Relaxed structures from a DFT study of the reaction AsH3(g) → AsH2* + H* (dissociative adsorption; AsH2 goes to the In atom and H to the P atom) at two top atoms that surface each other across a trough (bare In and bare P) on clean InP(110)

They can include metastable forms, forms that only their symmetry keeps from distorting, and reference structures, such as a clean host or a free molecule. Many lattices were held, and may come from another functional. Learned potentials proposed many of the starting structures, and made any amorphous part.

A slab (1 As, 15 H, 30 In and 30 P atoms), relaxed in r2SCAN+rVV10 with the first 24 atoms held:
76
Lattice="12.4857 0 0 0 11.7716 0 0 0 25" pbc="T T F"
H 0 1.01 6
H 4.162 1.01 6
H 8.324 1.01 6
H 0 6.896 6
H 4.162 6.896 6
H 8.324 6.896 6
H 2.081 3.589 6.261
H 6.243 3.589 6.261
H 10.405 3.589 6.261
H 2.081 9.475 6.261
H 6.243 9.475 6.261
H 10.405 9.475 6.261
In 0 0 7.429
In 4.162 0 7.429
In 8.324 0 7.429
P 2.081 4.414 7.429
P 6.243 4.414 7.429
P 10.405 4.414 7.429
In 0 5.886 7.429
In 4.162 5.886 7.429
In 8.324 5.886 7.429
P 2.081 10.3 7.429
P 6.243 10.3 7.429
P 10.405 10.3 7.429
P 4.161 1.394 9.529
P 8.326 1.391 9.531
P 12.484 1.39 9.532
In 2.078 2.867 9.482
In 6.245 2.865 9.479
In 10.406 2.868 9.482
P 0.001 7.274 9.534
P 4.162 7.27 9.533
P 8.325 7.277 9.533
In 2.084 8.749 9.479
In 6.24 8.747 9.477
In 10.407 8.751 9.481
P 2.079 4.302 11.598
P 6.245 4.294 11.599
P 10.4 4.302 11.599
In 4.166 5.778 11.579
In 8.317 5.787 11.58
In 12.484 5.783 11.58
P 2.084 10.195 11.59
P 6.243 10.191 11.591
P 10.406 10.189 11.596
In 0.001 11.675 11.579
In 4.166 11.681 11.576
In 8.323 11.675 11.578
P 4.163 7.263 13.645
P 0.011 1.396 13.661
P 4.162 1.404 13.66
P 8.322 1.387 13.665
P 0.005 7.273 13.665
P 8.323 7.277 13.667
In 2.092 8.741 13.728
In 6.232 8.742 13.731
In 10.41 8.745 13.744
In 2.087 2.89 13.769
In 6.244 2.876 13.766
In 10.408 2.858 13.75
In 0.009 5.387 15.334
In 8.325 5.385 15.33
In 4.152 11.284 15.307
In 8.326 11.266 15.319
In 12.475 11.276 15.315
In 4.177 5.504 15.463
P 6.25 4.144 15.977
P 10.409 4.145 15.972
P 2.093 4.162 15.985
P 2.075 10.034 15.956
P 6.23 10.031 15.96
P 10.404 10.023 15.976
As 4.379 7.16 17.808
H 3.819 8.54 18.013
H 5.744 7.393 18.393
H 3.768 6.517 19.029

A slab (1 As, 15 H, 30 In and 30 P atoms), relaxed in r2SCAN+rVV10 with the first 24 atoms held:
76
Lattice="12.4857 0 0 0 11.7716 0 0 0 25" pbc="T T F"
H 0 1.01 6
H 4.162 1.01 6
H 8.324 1.01 6
H 0 6.896 6
H 4.162 6.896 6
H 8.324 6.896 6
H 2.081 3.589 6.261
H 6.243 3.589 6.261
H 10.405 3.589 6.261
H 2.081 9.475 6.261
H 6.243 9.475 6.261
H 10.405 9.475 6.261
In 0 0 7.429
In 4.162 0 7.429
In 8.324 0 7.429
P 2.081 4.414 7.429
P 6.243 4.414 7.429
P 10.405 4.414 7.429
In 0 5.886 7.429
In 4.162 5.886 7.429
In 8.324 5.886 7.429
P 2.081 10.3 7.429
P 6.243 10.3 7.429
P 10.405 10.3 7.429
P 4.165 1.399 9.525
P 8.328 1.384 9.535
P 12.483 1.395 9.527
In 2.079 2.871 9.485
In 6.252 2.868 9.478
In 10.401 2.871 9.483
P 0.001 7.27 9.542
P 4.164 7.261 9.543
P 8.324 7.28 9.535
In 2.089 8.733 9.456
In 6.236 8.743 9.474
In 10.408 8.747 9.479
P 2.083 4.31 11.595
P 6.253 4.313 11.581
P 10.392 4.324 11.585
In -0.001 5.788 11.601
In 4.171 5.787 11.617
In 8.314 5.814 11.6
P 2.083 10.199 11.555
P 6.245 10.173 11.601
P 10.4 10.178 11.605
In 4.179 11.668 11.555
In 8.317 11.67 11.583
In 12.475 11.664 11.558
P 4.171 1.436 13.608
P 8.297 1.404 13.65
P 0.008 1.453 13.593
In 2.127 8.641 13.59
In 10.377 2.889 13.727
P 4.176 7.184 13.728
P 0.001 7.251 13.718
P 8.318 7.264 13.72
In 6.204 8.707 13.738
In 10.407 8.726 13.748
In 2.112 2.952 13.793
In 6.231 2.953 13.771
In 8.31 11.301 15.311
In 4.385 11.406 15.3
In 12.249 11.43 15.276
In 0.024 5.324 15.385
In 8.284 5.347 15.391
P 2.069 10.351 15.574
In 4.164 5.683 15.869
P 2.107 4.13 16.01
P 6.211 4.127 16.001
P 10.395 4.116 15.971
P 6.275 9.998 16.003
P 10.366 10.02 16.005
H 2.082 9.493 16.699
As 4.008 7.421 17.847
H 5.48 7.281 18.191
H 3.624 6.298 18.801

A slab (1 As, 15 H, 30 In and 30 P atoms), relaxed in r2SCAN+rVV10 with the first 24 atoms held:
76
Lattice="12.4857 0 0 0 11.7716 0 0 0 25" pbc="T T F"
H 0 1.01 6
H 4.162 1.01 6
H 8.324 1.01 6
H 0 6.896 6
H 4.162 6.896 6
H 8.324 6.896 6
H 2.081 3.589 6.261
H 6.243 3.589 6.261
H 10.405 3.589 6.261
H 2.081 9.475 6.261
H 6.243 9.475 6.261
H 10.405 9.475 6.261
In 0 0 7.429
In 4.162 0 7.429
In 8.324 0 7.429
P 2.081 4.414 7.429
P 6.243 4.414 7.429
P 10.405 4.414 7.429
In 0 5.886 7.429
In 4.162 5.886 7.429
In 8.324 5.886 7.429
P 2.081 10.3 7.429
P 6.243 10.3 7.429
P 10.405 10.3 7.429
P 0 1.39 9.532
P 4.161 1.394 9.529
P 8.327 1.391 9.531
In 2.078 2.868 9.484
In 6.246 2.864 9.477
In 10.407 2.868 9.482
P 0.002 7.274 9.535
P 4.163 7.27 9.534
P 8.327 7.277 9.533
In 2.084 8.749 9.48
In 6.241 8.746 9.476
In 10.409 8.751 9.481
P 2.084 4.302 11.601
P 6.249 4.297 11.595
P 10.407 4.302 11.599
In 0.004 5.784 11.581
In 4.169 5.779 11.582
In 8.324 5.787 11.58
P 2.086 10.193 11.592
P 6.245 10.191 11.59
P 10.408 10.19 11.597
In 0.004 11.675 11.579
In 4.166 11.68 11.574
In 8.325 11.674 11.576
P 4.169 7.263 13.65
P 0.021 1.398 13.662
P 4.169 1.406 13.657
P 8.331 1.387 13.663
In 10.42 2.858 13.75
P 0.009 7.275 13.667
P 8.327 7.274 13.669
In 2.096 8.742 13.733
In 6.237 8.742 13.731
In 10.41 8.744 13.743
In 2.098 2.895 13.775
In 6.254 2.877 13.758
In 0.023 5.389 15.337
In 8.34 5.376 15.33
In 4.161 11.287 15.306
In 8.331 11.268 15.32
In 12.475 11.277 15.313
In 4.195 5.508 15.473
P 6.264 4.138 15.974
P 10.426 4.143 15.974
P 2.107 4.166 15.99
P 2.079 10.043 15.956
P 6.236 10.033 15.96
P 10.407 10.021 15.976
As 4.372 7.177 17.801
H 3.765 8.545 17.945
H 5.721 7.468 18.399
H 3.754 6.549 19.026

A slab (1 As, 15 H, 30 In and 30 P atoms), relaxed in r2SCAN+rVV10 with the first 24 atoms held:
76
Lattice="12.4857 0 0 0 11.7716 0 0 0 25" pbc="T T F"
H 0 1.01 6
H 4.162 1.01 6
H 8.324 1.01 6
H 0 6.896 6
H 4.162 6.896 6
H 8.324 6.896 6
H 2.081 3.589 6.261
H 6.243 3.589 6.261
H 10.405 3.589 6.261
H 2.081 9.475 6.261
H 6.243 9.475 6.261
H 10.405 9.475 6.261
In 0 0 7.429
In 4.162 0 7.429
In 8.324 0 7.429
P 2.081 4.414 7.429
P 6.243 4.414 7.429
P 10.405 4.414 7.429
In 0 5.886 7.429
In 4.162 5.886 7.429
In 8.324 5.886 7.429
P 2.081 10.3 7.429
P 6.243 10.3 7.429
P 10.405 10.3 7.429
P 0 1.391 9.531
P 4.163 1.391 9.532
P 8.328 1.391 9.531
In 2.08 2.865 9.481
In 6.246 2.864 9.478
In 10.408 2.869 9.483
P 0.001 7.275 9.534
P 4.162 7.275 9.531
P 8.326 7.277 9.533
In 6.242 8.749 9.479
In 2.082 8.75 9.48
In 10.408 8.751 9.48
P 2.085 4.301 11.597
P 6.248 4.298 11.595
P 10.405 4.307 11.598
In 0.005 5.785 11.58
In 4.168 5.781 11.573
In 8.322 5.791 11.58
P 2.087 10.194 11.592
P 6.247 10.186 11.596
P 10.407 10.19 11.595
In 0.003 11.673 11.576
In 4.171 11.677 11.58
In 8.324 11.675 11.576
P 4.165 7.269 13.647
P 0.011 1.395 13.657
P 4.167 1.393 13.667
P 8.328 1.395 13.659
In 10.414 2.865 13.748
P 0.007 7.276 13.665
P 8.328 7.279 13.669
In 2.089 8.749 13.739
In 6.24 8.748 13.748
In 10.414 8.75 13.746
In 2.09 2.876 13.76
In 6.246 2.874 13.756
In 0.011 5.387 15.33
In 8.334 5.386 15.329
In 4.167 11.277 15.329
In 8.334 11.278 15.318
In 12.483 11.281 15.317
In 4.175 5.451 15.405
P 6.253 4.148 15.976
P 10.415 4.143 15.974
P 2.092 4.153 15.979
P 2.078 10.037 15.966
P 6.253 10.038 15.972
P 10.41 10.031 15.973
H 4.131 7.657 16.655
H 5.253 6.504 18.148
H 3.075 6.522 18.204
As 4.173 7.579 18.178

A slab (1 As, 15 H, 30 In and 30 P atoms), relaxed in r2SCAN+rVV10 with the first 24 atoms held:
76
Lattice="12.4857 0 0 0 11.7716 0 0 0 25" pbc="T T F"
H 0 1.01 6
H 4.162 1.01 6
H 8.324 1.01 6
H 0 6.896 6
H 4.162 6.896 6
H 8.324 6.896 6
H 2.081 3.589 6.261
H 6.243 3.589 6.261
H 10.405 3.589 6.261
H 2.081 9.475 6.261
H 6.243 9.475 6.261
H 10.405 9.475 6.261
In 0 0 7.429
In 4.162 0 7.429
In 8.324 0 7.429
P 2.081 4.414 7.429
P 6.243 4.414 7.429
P 10.405 4.414 7.429
In 0 5.886 7.429
In 4.162 5.886 7.429
In 8.324 5.886 7.429
P 2.081 10.3 7.429
P 6.243 10.3 7.429
P 10.405 10.3 7.429
P -0.001 1.388 9.532
P 4.16 1.392 9.531
P 8.325 1.392 9.531
In 2.077 2.867 9.481
In 6.242 2.866 9.48
In 10.407 2.867 9.48
P 0.002 7.277 9.534
P 4.163 7.273 9.534
P 8.324 7.276 9.533
In 6.242 8.749 9.476
In 10.406 8.748 9.478
In 2.085 8.751 9.481
P 2.081 4.309 11.592
P 6.246 4.306 11.595
P 10.406 4.311 11.593
In 0.001 5.795 11.585
In 4.167 5.79 11.586
In 8.323 5.793 11.583
P 2.085 10.191 11.597
P 6.245 10.184 11.594
P 10.402 10.182 11.596
In 4.17 11.674 11.575
In 8.322 11.671 11.573
In 12.482 11.665 11.573
P 8.32 1.404 13.648
P 12.481 1.391 13.648
P 4.164 1.402 13.652
In 2.075 2.866 13.738
In 10.404 2.87 13.74
P 0.008 7.278 13.678
P 4.164 7.269 13.67
P 8.326 7.279 13.673
In 6.239 8.749 13.749
In 6.238 2.883 13.755
In 2.094 8.753 13.751
In 10.411 8.752 13.755
In 8.315 5.386 15.336
In 12.478 5.374 15.328
In 4.173 11.296 15.317
In 8.342 11.294 15.309
In 12.483 11.29 15.321
In 4.147 5.437 15.409
P 2.068 4.12 15.959
P 6.234 4.149 15.984
P 10.396 4.138 15.972
P 10.408 10.042 15.977
P 2.088 10.063 15.967
P 6.258 10.059 15.96
H 4.619 8.032 17.088
H 2.703 6.948 17.157
H 4.459 6.132 18.191
As 3.712 7.465 18.172
